Relaxed structures: ScZnTlC2

In ScZnTlC2, every Sc atom was replaced by Y or Lu. Each began in the structure of ScZnTlC2, and the atoms and the lattice relaxed within its symmetry.

ScZnTlC2 (P-4m2), unstable to distortion according to a learned potential, relaxed in PBE (GPAW):
{"group": "P-4m2", "cell": {"a": 3.921, "c": 5.561}, "sites": [["C", "2g", 0, 0.5, 0.3144], ["Sc", "1c", 0.5, 0.5, 0.5], ["Tl", "1a", 0, 0, 0], ["Zn", "1d", 0, 0, 0.5]]}

YZnTlC2 (P-4m2), held on the lattice of ScZnTlC2, relaxed in PBE (GPAW):
{"group": "P-4m2", "cell": {"a": 3.921, "c": 5.561}, "sites": [["C", "2g", 0, 0.5, 0.2833], ["Tl", "1a", 0, 0, 0], ["Y", "1c", 0.5, 0.5, 0.5], ["Zn", "1d", 0, 0, 0.5]]}
